Relaxed structures from a DFT study of these cases:
- a 2-atom Ru cluster on bare bixbyite In2O3(111)
- a single Ru adatom on bare bixbyite In2O3(111)
- a 3-atom Ru cluster on bare bixbyite In2O3(111)

They can include metastable forms and reference structures, such as a clean host or a free molecule. Learned potentials proposed many of the starting structures, and made any amorphous part.

A slab (In48O72Ru, net moment 2 μB), relaxed in r2SCAN+rVV10 with the first 40 atoms held:
121
Lattice="14.3236 0 0 -7.1618 12.4046 0 0 0 26.4" pbc="T T F"
O -0.072 6.263 2
O 1.769 9.211 2
O -1.705 9.331 2
O 3.417 6.01 2.369
O -3.668 6.436 2.369
O 0.243 12.359 2.369
O 10.505 0.03 2.508
O 8.788 2.981 2.468
O 1.933 3.287 2.508
O 5.347 3.3 2.468
O 7.343 6.12 2.468
O 9.04 9.083 2.508
In -0.002 8.268 2.784
In 6.966 1.944 2.857
In 9.152 5.06 2.857
In 5.36 5.396 2.857
In -1.804 5.543 2.966
In 3.259 8.071 2.966
In -1.462 11.191 2.966
In 10.611 2.016 3.105
In 3.6 2.203 3.105
In 1.517 5.307 3.093
In 7.267 8.181 3.105
In -3.327 8.433 3.093
In 1.802 11.065 3.093
In 0.326 2.225 3.333
In -5.4 11.005 3.333
In 5.067 11.574 3.333
O 1.904 0.682 3.372
O 12.776 1.308 3.372
O 6.798 10.41 3.372
O 5.116 0.781 3.595
O 11.084 4.04 3.595
O 5.277 7.579 3.595
O -0.347 4.232 3.854
O 3.665 9.989 3.854
O -3.326 10.585 3.854
O 1.596 7.308 4.069
O -1.633 7.364 4.069
O 0.03 10.133 4.069
O 7.217 2.213 4.961
O 5.449 5.052 4.964
O 8.806 5.16 4.951
O 10.525 1.816 5.235
O 3.486 2.39 5.235
O 7.481 8.2 5.236
O -3.913 8.27 5.337
O 1.943 4.86 5.38
O 1.958 11.648 5.367
O 0.307 1.984 5.463
O -5.606 11.135 5.473
O 5.268 11.682 5.467
In 2.045 0.833 5.767
In 5.355 1.299 5.761
In 12.581 1.36 5.829
In 10.542 3.996 5.75
In 5.596 7.118 5.762
In 6.832 10.213 5.814
In -3.57 10.284 5.942
In 0.013 4.129 5.98
In 7.164 4.138 5.977
In 3.554 10.338 5.969
In 1.741 6.912 6.119
In -2.035 7.44 6.126
In 0.276 10.473 6.145
In 8.722 1.156 6.195
In 3.797 4.274 6.216
In 8.97 6.971 6.179
O -0.3 6.267 6.482
O 1.861 8.993 6.484
O -1.586 9.527 6.535
O -3.275 12.339 6.483
O -1.918 3.4 6.58
O 5.155 9.022 6.571
O 6.825 0.102 6.729
O 10.854 5.886 6.71
O 3.797 6.429 6.744
O 5.506 3.126 7.015
O 8.893 3.249 6.979
O 7.099 6.064 6.991
O 1.698 1.011 7.86
O 12.748 0.968 7.886
O 7.094 10.556 7.857
O 0.382 4.021 8.107
O -3.837 10.024 8.062
O 3.465 10.705 8.081
O 9.056 0.739 8.335
O 9.19 7.508 8.317
O 3.268 4.182 8.432
O 0.305 10.301 8.517
In -0.316 6.023 8.618
O 1.543 6.961 8.587
O -1.907 7.545 8.551
In 2.043 9.133 8.618
In -3.997 12.101 8.607
In -1.769 9.622 8.734
In 10.75 6.101 8.84
In 5.317 9.621 8.843
In 7.068 0.223 8.882
In -1.48 2.968 8.853
In 3.682 6.286 8.87
In 11.043 0.215 8.971
In 8.568 9.453 8.96
In 1.858 2.742 9.07
In 9.052 2.965 9.092
In 5.272 3.328 9.143
In 7.371 6.349 9.087
In 14.273 0.002 9.177
O -1.918 4.969 9.44
O 3.766 8.282 9.446
O 7.103 2.388 9.505
O 9.025 5.052 9.507
O 5.52 5.4 9.5
O 10.954 2.274 9.579
O 6.874 8.323 9.564
O -5.548 11.318 9.885
O 5.348 11.471 9.947
O 3.931 1.918 9.968
O 0.124 1.996 9.968
Ru 4.907 0.142 10.341
O -1.923 10.724 10.509

A slab (In48O72Ru, net moment 1.2 μB), relaxed in PBEsol with the first 40 atoms held:
121
Lattice="14.3236 0 0 -7.1618 12.4046 0 0 0 26.4" pbc="T T F"
O -0.072 6.263 2
O 1.769 9.211 2
O -1.705 9.331 2
O 3.417 6.01 2.369
O -3.668 6.436 2.369
O 0.243 12.359 2.369
O 10.505 0.03 2.508
O 8.788 2.981 2.468
O 1.933 3.287 2.508
O 5.347 3.3 2.468
O 7.343 6.12 2.468
O 9.04 9.083 2.508
In -0.002 8.268 2.784
In 6.966 1.944 2.857
In 9.152 5.06 2.857
In 5.36 5.396 2.857
In -1.804 5.543 2.966
In 3.259 8.071 2.966
In -1.462 11.191 2.966
In 10.611 2.016 3.105
In 3.6 2.203 3.105
In 1.517 5.307 3.093
In 7.267 8.181 3.105
In -3.327 8.433 3.093
In 1.802 11.065 3.093
In 0.326 2.225 3.333
In -5.4 11.005 3.333
In 5.067 11.574 3.333
O 1.904 0.682 3.372
O 12.776 1.308 3.372
O 6.798 10.41 3.372
O 5.116 0.781 3.595
O 11.084 4.04 3.595
O 5.277 7.579 3.595
O -0.347 4.232 3.854
O 3.665 9.989 3.854
O -3.326 10.585 3.854
O 1.596 7.308 4.069
O -1.633 7.364 4.069
O 0.03 10.133 4.069
O 7.208 2.21 4.982
O 5.44 5.052 4.984
O 8.802 5.164 4.964
O 10.522 1.818 5.238
O 7.474 8.2 5.246
O 3.497 2.383 5.251
O 1.939 4.853 5.422
O -3.912 8.286 5.364
O 1.96 11.637 5.386
O 0.308 1.992 5.487
O -5.598 11.146 5.492
O 5.268 11.675 5.48
In 10.528 4.004 5.749
In 2.048 0.842 5.801
In 5.361 1.294 5.771
In 12.576 1.356 5.837
In 5.588 7.112 5.777
In 6.836 10.211 5.832
In 7.163 4.142 5.996
In -0.025 4.155 5.969
In -3.57 10.302 5.963
In 3.56 10.331 5.987
In 1.749 6.906 6.129
In -2.044 7.44 6.124
In 0.282 10.466 6.144
In 8.728 1.155 6.205
In 3.804 4.26 6.247
In 8.965 6.979 6.199
O -0.299 6.296 6.511
O 1.857 8.985 6.526
O -3.269 12.351 6.545
O -1.941 3.4 6.595
O 5.156 9.013 6.6
O -1.579 9.526 6.556
O 10.846 5.894 6.735
O 6.831 0.093 6.761
O 3.793 6.385 6.819
O 8.892 3.248 6.995
O 7.097 6.07 7.019
O 5.499 3.13 7.067
O 12.741 0.979 7.911
O 1.755 1.052 7.933
O 7.098 10.563 7.888
O 0.299 4.074 8.094
O -3.807 10.06 8.119
O 3.475 10.682 8.121
O 9.089 0.733 8.339
O 9.185 7.53 8.347
O 3.297 4.076 8.607
O -1.927 7.546 8.599
O 0.303 10.301 8.589
In -0.343 6.065 8.661
O 1.548 6.943 8.673
In 2.05 9.113 8.664
In -1.753 9.604 8.741
In -3.944 12.128 8.697
In 7.122 0.197 8.899
In -1.557 2.99 8.866
In 10.732 6.108 8.872
In 5.322 9.611 8.887
In 11.052 0.201 9.007
In 1.686 2.84 9.031
In 3.676 6.267 8.951
In 8.577 9.478 8.998
In 9.072 2.977 9.11
In 7.372 6.375 9.118
In 14.271 0.011 9.209
In 5.35 3.334 9.205
O 7.155 2.346 9.54
O -1.938 4.985 9.501
O 3.774 8.272 9.519
O 9.015 5.061 9.556
O 5.532 5.402 9.565
O 6.893 8.346 9.644
O 10.939 2.253 9.662
O -5.532 11.352 9.929
O 0.06 2.024 10.002
O 5.36 11.471 9.996
O 4.395 1.831 10.41
Ru 5.032 0.106 10.456
O -2.018 10.703 10.561

A slab (In48O72Ru, net moment 1.2 μB), relaxed in rev-vdW-DF2 with the first 40 atoms held:
121
Lattice="14.3236 0 0 -7.1618 12.4046 0 0 0 26.4" pbc="T T F"
O -0.072 6.263 2
O 1.769 9.211 2
O -1.705 9.331 2
O 3.417 6.01 2.369
O -3.668 6.436 2.369
O 0.243 12.359 2.369
O 10.505 0.03 2.508
O 8.788 2.981 2.468
O 1.933 3.287 2.508
O 5.347 3.3 2.468
O 7.343 6.12 2.468
O 9.04 9.083 2.508
In -0.002 8.268 2.784
In 6.966 1.944 2.857
In 9.152 5.06 2.857
In 5.36 5.396 2.857
In -1.804 5.543 2.966
In 3.259 8.071 2.966
In -1.462 11.191 2.966
In 10.611 2.016 3.105
In 3.6 2.203 3.105
In 1.517 5.307 3.093
In 7.267 8.181 3.105
In -3.327 8.433 3.093
In 1.802 11.065 3.093
In 0.326 2.225 3.333
In -5.4 11.005 3.333
In 5.067 11.574 3.333
O 1.904 0.682 3.372
O 12.776 1.308 3.372
O 6.798 10.41 3.372
O 5.116 0.781 3.595
O 11.084 4.04 3.595
O 5.277 7.579 3.595
O -0.347 4.232 3.854
O 3.665 9.989 3.854
O -3.326 10.585 3.854
O 1.596 7.308 4.069
O -1.633 7.364 4.069
O 0.03 10.133 4.069
O 7.218 2.209 5.001
O 5.434 5.05 5.005
O 8.8 5.168 4.986
O 10.521 1.818 5.261
O 3.497 2.384 5.269
O 7.474 8.2 5.266
O 1.94 4.853 5.439
O -3.913 8.283 5.385
O 1.96 11.639 5.413
O 0.299 1.988 5.508
O -5.596 11.15 5.516
O 5.274 11.671 5.506
In 2.041 0.85 5.849
In 5.368 1.292 5.795
In 10.529 4.008 5.78
In 5.581 7.111 5.806
In 12.57 1.347 5.899
In 6.848 10.211 5.894
In -0.022 4.149 6.004
In 7.162 4.143 6.039
In -3.565 10.301 5.989
In 3.561 10.328 6.019
In 1.753 6.916 6.142
In -2.037 7.428 6.144
In 8.961 6.984 6.247
In 0.271 10.465 6.16
In 8.733 1.155 6.258
In 3.798 4.256 6.293
O -1.944 3.402 6.645
O -0.29 6.295 6.566
O 1.847 8.988 6.584
O -1.575 9.515 6.6
O -3.263 12.352 6.587
O 5.157 9.01 6.651
O 6.827 0.087 6.82
O 10.85 5.892 6.796
O 3.786 6.396 6.876
O 5.503 3.12 7.121
O 8.894 3.254 7.064
O 7.087 6.072 7.083
O 12.742 0.97 7.987
O 1.746 1.058 7.991
O 7.114 10.561 7.963
O 0.311 4.05 8.151
O -3.804 10.066 8.165
O 3.482 10.688 8.17
O 9.082 0.734 8.405
O 9.183 7.534 8.404
O 3.291 4.093 8.641
In -0.328 6.053 8.742
O -1.921 7.538 8.677
In 2.042 9.126 8.748
O 0.289 10.305 8.681
In -3.932 12.144 8.747
O 1.547 6.954 8.777
In -1.761 9.595 8.824
In -1.551 2.984 8.949
In 7.113 0.182 8.984
In 10.735 6.111 8.953
In 3.665 6.273 9.03
In 5.329 9.61 8.97
In 11.042 0.194 9.106
In 1.712 2.834 9.143
In 8.599 9.477 9.102
In 9.059 2.973 9.2
In 7.364 6.373 9.203
In 14.279 0.009 9.309
In 5.33 3.325 9.273
O -1.932 4.977 9.594
O 3.776 8.284 9.613
O 7.132 2.334 9.658
O 9.012 5.062 9.652
O 5.522 5.398 9.662
O 10.937 2.252 9.768
O 6.901 8.35 9.757
O -5.503 11.362 10.03
O 0.071 2.026 10.115
O 5.36 11.465 10.105
O 4.24 1.815 10.383
Ru 5.008 0.108 10.552
O -2.047 10.698 10.664

A slab (In48O72Ru2, net moment 1.9 μB), relaxed in r2SCAN+rVV10 with the first 40 atoms held:
122
Lattice="14.3236 0 0 -7.1618 12.4046 0 0 0 26.4" pbc="T T F"
O -0.072 6.263 2
O 1.769 9.211 2
O -1.705 9.331 2
O 3.417 6.01 2.369
O -3.668 6.436 2.369
O 0.243 12.359 2.369
O 10.505 0.03 2.508
O 8.788 2.981 2.468
O 1.933 3.287 2.508
O 5.347 3.3 2.468
O 7.343 6.12 2.468
O 9.04 9.083 2.508
In -0.002 8.268 2.784
In 6.966 1.944 2.857
In 9.152 5.06 2.857
In 5.36 5.396 2.857
In -1.804 5.543 2.966
In 3.259 8.071 2.966
In -1.462 11.191 2.966
In 10.611 2.016 3.105
In 3.6 2.203 3.105
In 1.517 5.307 3.093
In 7.267 8.181 3.105
In -3.327 8.433 3.093
In 1.802 11.065 3.093
In 0.326 2.225 3.333
In -5.4 11.005 3.333
In 5.067 11.574 3.333
O 1.904 0.682 3.372
O 12.776 1.308 3.372
O 6.798 10.41 3.372
O 5.116 0.781 3.595
O 11.084 4.04 3.595
O 5.277 7.579 3.595
O -0.347 4.232 3.854
O 3.665 9.989 3.854
O -3.326 10.585 3.854
O 1.596 7.308 4.069
O -1.633 7.364 4.069
O 0.03 10.133 4.069
O 7.206 2.207 4.962
O 5.438 5.052 4.99
O 8.794 5.163 4.969
O 10.521 1.823 5.231
O 3.49 2.38 5.239
O 7.468 8.18 5.243
O 1.96 11.649 5.332
O 1.955 4.877 5.368
O -3.928 8.285 5.378
O 0.316 2.008 5.46
O -5.588 11.132 5.45
O 5.28 11.687 5.462
In 2.045 0.822 5.812
In 5.35 1.282 5.767
In 12.588 1.383 5.807
In 10.522 4.001 5.76
In 5.581 7.11 5.79
In 6.855 10.218 5.766
In 3.556 10.361 5.938
In 7.15 4.126 6.009
In 0.016 4.15 5.973
In -3.584 10.326 5.966
In 1.765 6.917 6.108
In -2.049 7.437 6.119
In 0.301 10.447 6.113
In 8.714 1.147 6.176
In 3.8 4.253 6.242
In 8.95 6.976 6.218
O -0.28 6.313 6.506
O 1.883 8.996 6.506
O 5.164 9.05 6.545
O -1.572 9.521 6.489
O -1.929 3.437 6.573
O -3.26 12.361 6.576
O 6.836 0.045 6.703
O 10.826 5.91 6.744
O 3.785 6.454 6.812
O 8.868 3.218 6.982
O 7.091 6.064 7.044
O 5.537 3.08 7.072
O 1.585 0.874 7.844
O 12.729 0.99 7.849
O 7.173 10.547 7.814
O 3.464 10.739 8.037
O 0.372 4.064 8.087
O -3.86 10.046 8.082
O 9.078 0.684 8.297
O 3.273 4.101 8.338
O 9.099 7.486 8.461
In -0.303 6.057 8.634
O -1.917 7.578 8.587
In 2.112 9.147 8.639
In -1.774 9.652 8.62
O 0.362 10.256 8.582
O 1.565 7.02 8.67
In 5.339 9.795 8.672
In 7.091 0.023 8.833
In -1.515 2.989 8.847
In -3.868 12.17 8.825
In 10.755 6.07 8.87
In 3.552 6.181 8.945
In 11.062 0.259 8.96
In 1.788 2.688 8.97
In 8.604 9.501 9.004
In 8.969 2.845 9.082
In 0.001 0.034 9.15
In 5.128 2.942 9.207
In 7.418 6.239 9.165
O -1.886 11.562 9.416
O 7.035 2.031 9.466
O 9.097 4.919 9.455
O -1.888 4.997 9.469
O 3.559 1.676 9.593
O 10.919 2.282 9.581
O 3.89 8.439 9.557
O 6.776 8.544 9.711
O 0.052 2.022 9.94
O 5.383 11.529 9.909
O -5.495 11.335 9.955
Ru 5.393 5.486 10.677
Ru 5.353 7.662 10.854
O 5.166 3.782 11.186

A slab (In48O72Ru2, net moment 1.1 μB), relaxed in r2SCAN+rVV10 with the first 40 atoms held:
122
Lattice="14.3236 0 0 -7.1618 12.4046 0 0 0 26.4" pbc="T T F"
O -0.072 6.263 2
O 1.769 9.211 2
O -1.705 9.331 2
O 3.417 6.01 2.369
O -3.668 6.436 2.369
O 0.243 12.359 2.369
O 10.505 0.03 2.508
O 8.788 2.981 2.468
O 1.933 3.287 2.508
O 5.347 3.3 2.468
O 7.343 6.12 2.468
O 9.04 9.083 2.508
In -0.002 8.268 2.784
In 6.966 1.944 2.857
In 9.152 5.06 2.857
In 5.36 5.396 2.857
In -1.804 5.543 2.966
In 3.259 8.071 2.966
In -1.462 11.191 2.966
In 10.611 2.016 3.105
In 3.6 2.203 3.105
In 1.517 5.307 3.093
In 7.267 8.181 3.105
In -3.327 8.433 3.093
In 1.802 11.065 3.093
In 0.326 2.225 3.333
In -5.4 11.005 3.333
In 5.067 11.574 3.333
O 1.904 0.682 3.372
O 12.776 1.308 3.372
O 6.798 10.41 3.372
O 5.116 0.781 3.595
O 11.084 4.04 3.595
O 5.277 7.579 3.595
O -0.347 4.232 3.854
O 3.665 9.989 3.854
O -3.326 10.585 3.854
O 1.596 7.308 4.069
O -1.633 7.364 4.069
O 0.03 10.133 4.069
O 8.794 5.153 4.941
O 7.217 2.196 4.96
O 5.447 5.04 4.958
O 10.538 1.805 5.242
O 3.483 2.385 5.239
O 7.489 8.212 5.232
O 1.924 4.853 5.408
O -3.914 8.317 5.386
O 1.975 11.633 5.357
O 0.297 2.005 5.474
O -5.599 11.172 5.479
O 5.295 11.681 5.502
In 10.498 4.001 5.711
In 5.349 1.282 5.765
In 12.594 1.349 5.806
In 5.601 7.124 5.754
In 6.868 10.212 5.825
In 2.042 0.859 5.855
In 0.011 4.133 5.977
In 7.155 4.122 5.964
In 3.564 10.319 5.964
In -3.602 10.363 5.997
In 1.733 6.904 6.119
In 8.974 6.965 6.141
In -2.049 7.448 6.119
In 0.29 10.45 6.117
In 8.719 1.136 6.168
In 3.817 4.275 6.189
O -1.952 3.415 6.522
O -0.321 6.238 6.532
O 1.854 8.982 6.489
O -1.609 9.552 6.511
O 5.201 9.043 6.589
O 3.881 0.008 6.654
O 6.833 0.059 6.703
O 10.863 5.87 6.705
O 3.797 6.467 6.71
O 7.107 6.055 6.946
O 5.539 3.096 7.03
O 8.883 3.222 6.971
O 1.576 1.045 7.907
O 7.212 10.531 7.899
O 12.809 1.063 7.963
O 3.476 10.675 8.064
O 0.213 3.917 8.237
O -3.921 10.184 8.163
O 9.079 0.691 8.31
O 3.309 4.181 8.303
O 9.195 7.455 8.27
In -1.786 3.112 8.643
O 1.545 6.913 8.583
O -1.935 7.611 8.589
In 2.061 9.096 8.627
In -1.797 9.698 8.649
O 0.346 10.261 8.578
In -0.35 6.078 8.671
In 7.095 0.083 8.832
In 10.7 6.109 8.841
In 3.693 6.26 8.843
In 5.316 9.568 8.834
In -3.841 12.294 8.931
In 11.039 0.179 8.968
In 7.364 6.316 9.042
In 8.626 9.334 8.984
In 1.827 2.874 9.068
In 8.956 2.89 9.073
In 5.33 3.353 9.147
In 7.138 12.324 9.055
O 7.04 2.136 9.45
O 5.539 5.412 9.433
O -1.852 11.633 9.426
O -1.977 5.024 9.479
O 8.976 4.979 9.469
O 3.766 8.245 9.456
O 6.85 8.271 9.469
O 10.889 2.255 9.589
O 5.34 11.439 9.893
O 4.423 2.865 10.919
O -5.355 9.977 10.944
Ru 3.038 1.679 10.992
Ru -5.496 11.768 11.058
O 1.882 0.793 12.131

A slab (In48O72Ru2, net moment 1.5 μB), relaxed in r2SCAN+rVV10 with the first 40 atoms held:
122
Lattice="14.3236 0 0 -7.1618 12.4046 0 0 0 26.4" pbc="T T F"
O -0.072 6.263 2
O 1.769 9.211 2
O -1.705 9.331 2
O 3.417 6.01 2.369
O -3.668 6.436 2.369
O 0.243 12.359 2.369
O 10.505 0.03 2.508
O 8.788 2.981 2.468
O 1.933 3.287 2.508
O 5.347 3.3 2.468
O 7.343 6.12 2.468
O 9.04 9.083 2.508
In -0.002 8.268 2.784
In 6.966 1.944 2.857
In 9.152 5.06 2.857
In 5.36 5.396 2.857
In -1.804 5.543 2.966
In 3.259 8.071 2.966
In -1.462 11.191 2.966
In 10.611 2.016 3.105
In 3.6 2.203 3.105
In 1.517 5.307 3.093
In 7.267 8.181 3.105
In -3.327 8.433 3.093
In 1.802 11.065 3.093
In 0.326 2.225 3.333
In -5.4 11.005 3.333
In 5.067 11.574 3.333
O 1.904 0.682 3.372
O 12.776 1.308 3.372
O 6.798 10.41 3.372
O 5.116 0.781 3.595
O 11.084 4.04 3.595
O 5.277 7.579 3.595
O -0.347 4.232 3.854
O 3.665 9.989 3.854
O -3.326 10.585 3.854
O 1.596 7.308 4.069
O -1.633 7.364 4.069
O 0.03 10.133 4.069
O 7.204 2.205 4.966
O 5.439 5.057 4.996
O 8.796 5.162 4.974
O 10.523 1.822 5.237
O 3.487 2.381 5.245
O 7.467 8.181 5.25
O 1.962 11.647 5.345
O 1.953 4.876 5.382
O -3.927 8.289 5.389
O 0.314 2.006 5.467
O -5.589 11.134 5.458
O 5.28 11.682 5.47
In 2.044 0.823 5.817
In 5.351 1.28 5.765
In 12.587 1.379 5.814
In 10.524 4 5.761
In 5.581 7.111 5.788
In 6.858 10.217 5.77
In 3.554 10.357 5.94
In 0.013 4.149 5.977
In 7.153 4.126 6.005
In -3.58 10.33 5.967
In 1.76 6.919 6.101
In -2.047 7.438 6.117
In 0.297 10.45 6.109
In 8.715 1.147 6.178
In 3.801 4.253 6.239
In 8.954 6.976 6.215
O -0.281 6.315 6.516
O 1.878 8.994 6.513
O -1.569 9.52 6.497
O -1.928 3.436 6.583
O 5.162 9.047 6.559
O -3.259 12.364 6.581
O 6.835 0.047 6.708
O 10.827 5.911 6.749
O 3.781 6.457 6.818
O 8.868 3.217 6.986
O 5.535 3.087 7.069
O 7.093 6.063 7.051
O 7.173 10.533 7.826
O 1.588 0.873 7.855
O 12.73 0.982 7.858
O 0.379 4.069 8.098
O -3.852 10.05 8.088
O 3.458 10.729 8.054
O 9.075 0.681 8.309
O 3.281 4.104 8.352
O 9.101 7.492 8.47
In -0.308 6.058 8.644
O -1.917 7.58 8.608
In 2.099 9.149 8.644
In -1.772 9.655 8.631
O 0.357 10.261 8.604
O 1.56 7.028 8.7
In 5.338 9.798 8.671
In 7.088 0.028 8.838
In -3.865 12.176 8.828
In -1.516 2.986 8.852
In 10.761 6.073 8.875
In 3.53 6.176 8.934
In 11.06 0.256 8.969
In 1.784 2.688 8.98
In 8.62 9.505 9.005
In 8.972 2.841 9.083
In 0.001 0.033 9.158
In 5.124 2.934 9.194
In 7.441 6.231 9.154
O -1.889 11.572 9.421
O 7.027 2.043 9.473
O 9.102 4.916 9.465
O -1.891 4.99 9.475
O 3.556 1.684 9.614
O 10.919 2.279 9.591
O 3.888 8.432 9.573
O 6.786 8.544 9.748
O 0.05 2.02 9.947
O 5.382 11.522 9.915
O -5.494 11.334 9.96
Ru 5.396 5.506 10.672
Ru 5.352 7.663 10.823
O 5.185 3.814 11.185

A slab (In48O72Ru2, net moment 0.6 μB), relaxed in PBEsol with the first 40 atoms held:
122
Lattice="14.3236 0 0 -7.1618 12.4046 0 0 0 26.4" pbc="T T F"
O -0.072 6.263 2
O 1.769 9.211 2
O -1.705 9.331 2
O 3.417 6.01 2.369
O -3.668 6.436 2.369
O 0.243 12.359 2.369
O 10.505 0.03 2.508
O 8.788 2.981 2.468
O 1.933 3.287 2.508
O 5.347 3.3 2.468
O 7.343 6.12 2.468
O 9.04 9.083 2.508
In -0.002 8.268 2.784
In 6.966 1.944 2.857
In 9.152 5.06 2.857
In 5.36 5.396 2.857
In -1.804 5.543 2.966
In 3.259 8.071 2.966
In -1.462 11.191 2.966
In 10.611 2.016 3.105
In 3.6 2.203 3.105
In 1.517 5.307 3.093
In 7.267 8.181 3.105
In -3.327 8.433 3.093
In 1.802 11.065 3.093
In 0.326 2.225 3.333
In -5.4 11.005 3.333
In 5.067 11.574 3.333
O 1.904 0.682 3.372
O 12.776 1.308 3.372
O 6.798 10.41 3.372
O 5.116 0.781 3.595
O 11.084 4.04 3.595
O 5.277 7.579 3.595
O -0.347 4.232 3.854
O 3.665 9.989 3.854
O -3.326 10.585 3.854
O 1.596 7.308 4.069
O -1.633 7.364 4.069
O 0.03 10.133 4.069
O 7.216 2.191 4.97
O 5.445 5.045 4.969
O 8.797 5.157 4.952
O 3.487 2.38 5.249
O 7.485 8.208 5.241
O 10.539 1.811 5.25
O 1.925 4.854 5.43
O -3.913 8.318 5.404
O 1.973 11.631 5.374
O 0.298 2.005 5.486
O -5.598 11.171 5.488
O 5.295 11.678 5.508
In 10.498 4.002 5.721
In 5.351 1.278 5.769
In 12.591 1.348 5.817
In 5.599 7.123 5.762
In 6.867 10.21 5.836
In 2.043 0.858 5.861
In 0.007 4.137 5.987
In 7.159 4.123 5.968
In 3.565 10.32 5.979
In -3.601 10.361 6.009
In 1.735 6.907 6.13
In -2.049 7.444 6.129
In 0.286 10.452 6.124
In 8.722 1.137 6.19
In 3.819 4.274 6.208
In 8.972 6.965 6.164
O -1.95 3.414 6.544
O 1.849 8.986 6.517
O -1.61 9.552 6.538
O -0.318 6.241 6.56
O 5.2 9.043 6.612
O 3.879 0.005 6.678
O 6.833 0.06 6.729
O 10.86 5.872 6.733
O 3.799 6.457 6.743
O 5.541 3.098 7.041
O 8.881 3.221 6.991
O 7.1 6.054 6.974
O 1.597 1.036 7.94
O 7.207 10.528 7.927
O 12.805 1.064 7.989
O 3.482 10.675 8.094
O -3.927 10.186 8.202
O 9.073 0.702 8.348
O 0.213 3.916 8.272
O 9.187 7.449 8.305
O 3.341 4.161 8.356
O 1.554 6.915 8.624
O -1.938 7.612 8.633
O 0.34 10.272 8.63
In -1.798 3.12 8.671
In -0.35 6.087 8.706
In 2.056 9.1 8.659
In -1.79 9.698 8.679
In 7.088 0.085 8.86
In 10.701 6.102 8.874
In 3.693 6.272 8.877
In 5.312 9.568 8.867
In -3.851 12.281 8.947
In 11.037 0.182 9.007
In 8.619 9.331 9.012
In 1.826 2.872 9.076
In 8.96 2.893 9.099
In 7.362 6.316 9.075
In 7.122 12.324 9.075
In 5.363 3.377 9.152
O 7.037 2.14 9.506
O -1.97 5.026 9.536
O 8.972 4.98 9.522
O 5.531 5.42 9.525
O 3.761 8.255 9.516
O 6.853 8.277 9.537
O -1.869 11.644 9.473
O 10.891 2.252 9.645
O 5.343 11.442 9.943
O 4.41 2.756 10.91
Ru 2.993 1.679 11.05
O -5.429 10.039 10.988
Ru -5.506 11.817 11.085
O 1.812 0.845 12.166

A slab (In48O72Ru2, net moment 0.5 μB), relaxed in rev-vdW-DF2 with the first 40 atoms held:
122
Lattice="14.3236 0 0 -7.1618 12.4046 0 0 0 26.4" pbc="T T F"
O -0.072 6.263 2
O 1.769 9.211 2
O -1.705 9.331 2
O 3.417 6.01 2.369
O -3.668 6.436 2.369
O 0.243 12.359 2.369
O 10.505 0.03 2.508
O 8.788 2.981 2.468
O 1.933 3.287 2.508
O 5.347 3.3 2.468
O 7.343 6.12 2.468
O 9.04 9.083 2.508
In -0.002 8.268 2.784
In 6.966 1.944 2.857
In 9.152 5.06 2.857
In 5.36 5.396 2.857
In -1.804 5.543 2.966
In 3.259 8.071 2.966
In -1.462 11.191 2.966
In 10.611 2.016 3.105
In 3.6 2.203 3.105
In 1.517 5.307 3.093
In 7.267 8.181 3.105
In -3.327 8.433 3.093
In 1.802 11.065 3.093
In 0.326 2.225 3.333
In -5.4 11.005 3.333
In 5.067 11.574 3.333
O 1.904 0.682 3.372
O 12.776 1.308 3.372
O 6.798 10.41 3.372
O 5.116 0.781 3.595
O 11.084 4.04 3.595
O 5.277 7.579 3.595
O -0.347 4.232 3.854
O 3.665 9.989 3.854
O -3.326 10.585 3.854
O 1.596 7.308 4.069
O -1.633 7.364 4.069
O 0.03 10.133 4.069
O 7.224 2.189 4.99
O 5.439 5.039 4.99
O 8.796 5.163 4.972
O 10.539 1.813 5.269
O 3.487 2.38 5.268
O 7.484 8.208 5.26
O -3.913 8.321 5.427
O 1.975 11.633 5.397
O 0.293 2.002 5.512
O 1.926 4.854 5.451
O -5.596 11.179 5.516
O 5.299 11.67 5.532
In 10.504 4.011 5.75
In 5.357 1.272 5.797
In 5.59 7.119 5.791
In 2.038 0.869 5.925
In 12.587 1.337 5.873
In 6.877 10.21 5.895
In 0.001 4.141 6.016
In 7.16 4.124 6.011
In 3.567 10.316 6.011
In -3.597 10.366 6.041
In 1.738 6.917 6.148
In -2.042 7.439 6.145
In 0.276 10.452 6.138
In 8.731 1.139 6.237
In 8.968 6.97 6.21
In 3.814 4.265 6.258
O -1.953 3.412 6.6
O -0.313 6.252 6.616
O 1.838 8.991 6.576
O -1.606 9.545 6.599
O 3.886 0.009 6.724
O 5.201 9.034 6.663
O 6.835 0.055 6.789
O 10.867 5.875 6.792
O 3.793 6.455 6.807
O 7.089 6.054 7.037
O 5.548 3.088 7.099
O 8.89 3.232 7.055
O 1.604 1.045 8.022
O 7.209 10.536 7.999
O 12.798 1.048 8.055
O 3.492 10.676 8.144
O 0.214 3.92 8.315
O -3.931 10.201 8.257
O 9.081 0.707 8.401
O 3.336 4.142 8.419
O 9.183 7.459 8.352
In -1.795 3.113 8.747
O 1.556 6.918 8.711
O -1.94 7.613 8.733
In 2.052 9.107 8.745
O 0.334 10.276 8.736
In -0.345 6.091 8.792
In -1.797 9.698 8.77
In 7.097 0.08 8.942
In 5.314 9.564 8.95
In 10.705 6.119 8.959
In 3.68 6.264 8.963
In -3.856 12.295 9.034
In 11.027 0.171 9.109
In 8.631 9.335 9.097
In 1.804 2.89 9.192
In 8.966 2.902 9.184
In 5.358 3.363 9.228
In 7.355 6.319 9.156
In 7.122 12.329 9.179
O 7.04 2.137 9.601
O -1.969 5.018 9.628
O 8.974 4.991 9.618
O 5.525 5.412 9.615
O 3.763 8.257 9.612
O 6.861 8.286 9.648
O -1.879 11.661 9.567
O 10.896 2.249 9.756
O 5.339 11.434 10.06
O 4.399 2.76 11.011
O -5.36 10.011 11.095
Ru 2.971 1.688 11.182
Ru -5.5 11.794 11.208
O 1.803 0.823 12.312
